Relaxed structures from a DFT study of Sb substituting for Si at the Σ3 (112)[1-10] symmetric tilt grain boundary in fluorite CoSi2

They can include metastable forms and reference structures, such as a clean host or a free molecule. Learned potentials proposed many of the starting structures, and made any amorphous part.

A slab (Co66SbSi131), relaxed in r2SCAN with the first 27 atoms held:
198
Lattice="11.276 0 0 0 9.2068 0 0 0 36.63" pbc="T T F"
Si 0.942 2.056 15.955
Si 4.701 2.056 15.955
Si 8.459 2.056 15.955
Co 0.942 4.343 16.138
Co 4.701 4.343 16.138
Co 8.459 4.343 16.138
Si 0.942 6.712 16.061
Si 4.701 6.712 16.061
Si 8.459 6.712 16.061
Si 2.821 5.323 17.182
Si 6.58 5.323 17.182
Si 10.339 5.323 17.182
Co 2.821 7.716 17.198
Co 6.58 7.716 17.198
Co 10.339 7.716 17.198
Si 2.821 0.9 17.333
Si 6.58 0.9 17.333
Si 10.339 0.9 17.333
Si 0.942 2.677 18.299
Si 4.701 2.677 18.299
Si 8.459 2.677 18.299
Co 0.942 4.953 18.475
Co 4.701 4.953 18.475
Co 8.459 4.953 18.475
Si 0.942 7.269 18.515
Si 4.701 7.269 18.515
Si 8.459 7.269 18.515
Co 2.822 4.102 6.514
Co 6.589 4.131 6.498
Co 10.355 4.102 6.515
Si 6.586 6.366 6.548
Si 2.848 6.339 6.556
Si 10.325 6.338 6.555
Sb 0.946 0.549 6.948
Co 0.948 7.241 7.334
Si 0.95 4.937 7.436
Si 4.711 4.926 7.44
Si 8.464 4.927 7.44
Co 4.704 7.253 7.405
Co 8.469 7.254 7.406
Si 4.726 0.329 7.528
Si 8.44 0.331 7.528
Co 2.852 1.219 8.455
Co 6.583 1.208 8.461
Co 10.316 1.22 8.454
Si 2.822 8.102 8.46
Si 6.586 8.092 8.47
Si 10.351 8.103 8.46
Si 2.833 3.471 8.623
Si 6.581 3.457 8.599
Si 10.33 3.471 8.623
Si 0.945 6.557 9.529
Si 4.706 1.948 9.598
Si 8.462 1.948 9.598
Si 0.947 1.955 9.588
Co 0.945 4.266 9.638
Si 4.702 6.547 9.575
Si 8.464 6.548 9.575
Co 4.71 4.26 9.652
Co 8.456 4.261 9.653
Si 2.825 0.445 10.624
Si 6.582 0.441 10.638
Si 10.34 0.444 10.623
Co 2.814 7.34 10.621
Co 6.583 7.336 10.638
Co 10.352 7.34 10.621
Si 2.825 5.04 10.687
Si 6.583 5.034 10.696
Si 10.343 5.04 10.687
Si 0.945 8.101 11.725
Si 4.698 8.104 11.713
Si 8.469 8.104 11.712
Co 0.944 1.183 11.754
Co 4.704 1.185 11.767
Co 8.462 1.185 11.767
Si 0.942 3.48 11.787
Si 4.702 3.481 11.8
Si 8.458 3.48 11.8
Si 2.817 6.562 12.802
Si 6.579 6.557 12.813
Si 10.342 6.563 12.802
Si 2.822 1.949 12.855
Si 6.582 1.948 12.862
Si 10.342 1.949 12.856
Co 6.581 4.25 12.874
Co 2.82 4.251 12.866
Co 10.341 4.251 12.866
Si 0.942 0.436 13.906
Si 4.7 0.436 13.914
Si 8.46 0.436 13.913
Si 0.943 5.039 13.928
Si 4.7 5.04 13.929
Si 8.462 5.04 13.93
Co 0.942 7.33 13.89
Co 4.698 7.332 13.884
Co 8.462 7.332 13.884
Si 2.822 8.108 14.909
Si 6.581 8.108 14.907
Si 10.34 8.108 14.909
Si 2.821 3.576 15.027
Si 6.58 3.575 15.03
Si 10.339 3.576 15.026
Co 2.82 1.182 15.095
Co 6.58 1.18 15.098
Co 10.34 1.181 15.095
Co 2.821 1.871 19.336
Co 6.58 1.87 19.336
Co 10.339 1.87 19.336
Si 2.821 8.743 19.431
Si 6.58 8.742 19.43
Si 10.339 8.743 19.431
Si 2.821 4.195 19.542
Si 6.58 4.195 19.543
Si 10.338 4.194 19.542
Si 0.942 1.149 20.529
Si 4.701 1.15 20.529
Si 8.46 1.15 20.529
Si 0.942 5.736 20.593
Si 4.701 5.736 20.593
Si 8.459 5.736 20.593
Co 0.942 8.072 20.587
Co 4.701 8.072 20.587
Co 8.459 8.072 20.587
Si 2.822 2.649 21.593
Si 6.581 2.648 21.592
Si 10.34 2.649 21.592
Co 2.821 4.968 21.676
Co 6.58 4.967 21.677
Co 10.338 4.968 21.676
Si 2.821 7.273 21.682
Si 6.58 7.273 21.682
Si 10.338 7.273 21.682
Co 0.943 1.905 22.688
Co 4.701 1.905 22.688
Co 8.46 1.905 22.688
Si 0.941 4.198 22.746
Si 4.699 4.198 22.746
Si 8.458 4.198 22.746
Si 0.943 8.814 22.756
Si 4.702 8.814 22.756
Si 8.46 8.814 22.756
Si 2.821 1.149 23.801
Si 6.579 1.149 23.801
Si 10.338 1.149 23.801
Si 2.824 5.739 23.842
Si 6.583 5.739 23.842
Si 10.341 5.739 23.842
Co 2.822 8.05 23.847
Co 6.58 8.05 23.847
Co 10.339 8.05 23.847
Si 0.944 2.662 24.879
Si 4.703 2.663 24.879
Si 8.462 2.662 24.879
Co 0.945 4.957 24.912
Co 4.704 4.958 24.912
Co 8.463 4.958 24.912
Si 0.942 7.259 24.914
Si 4.7 7.26 24.914
Si 8.459 7.259 24.914
Co 2.823 1.895 25.984
Co 6.582 1.895 25.984
Co 10.341 1.895 25.984
Si 2.824 4.204 26.008
Si 6.582 4.204 26.007
Si 10.341 4.204 26.008
Si 2.822 8.798 26.012
Si 6.581 8.798 26.012
Si 10.34 8.798 26.012
Si 0.943 1.145 27.057
Si 4.702 1.145 27.057
Si 8.461 1.145 27.056
Si 0.946 5.722 27.059
Si 4.705 5.722 27.059
Si 8.464 5.722 27.059
Co 0.941 8.023 27.1
Co 4.699 8.024 27.1
Co 8.458 8.024 27.099
Si 2.826 2.687 28.143
Si 6.585 2.687 28.142
Si 10.343 2.687 28.142
Co 2.826 4.994 28.185
Co 6.585 4.994 28.185
Co 10.343 4.994 28.185
Si 2.82 7.235 28.19
Si 6.579 7.236 28.19
Si 10.336 7.235 28.19
Si 0.946 4.145 29.141
Si 4.705 4.145 29.141
Si 8.464 4.145 29.141
Si 0.95 8.858 29.146
Si 4.709 8.858 29.147
Si 8.467 8.857 29.146
Co 0.948 1.878 29.248
Co 4.706 1.879 29.248
Co 8.465 1.877 29.248
Si 2.828 1.114 30.137
Si 6.586 1.114 30.137
Si 10.345 1.114 30.137
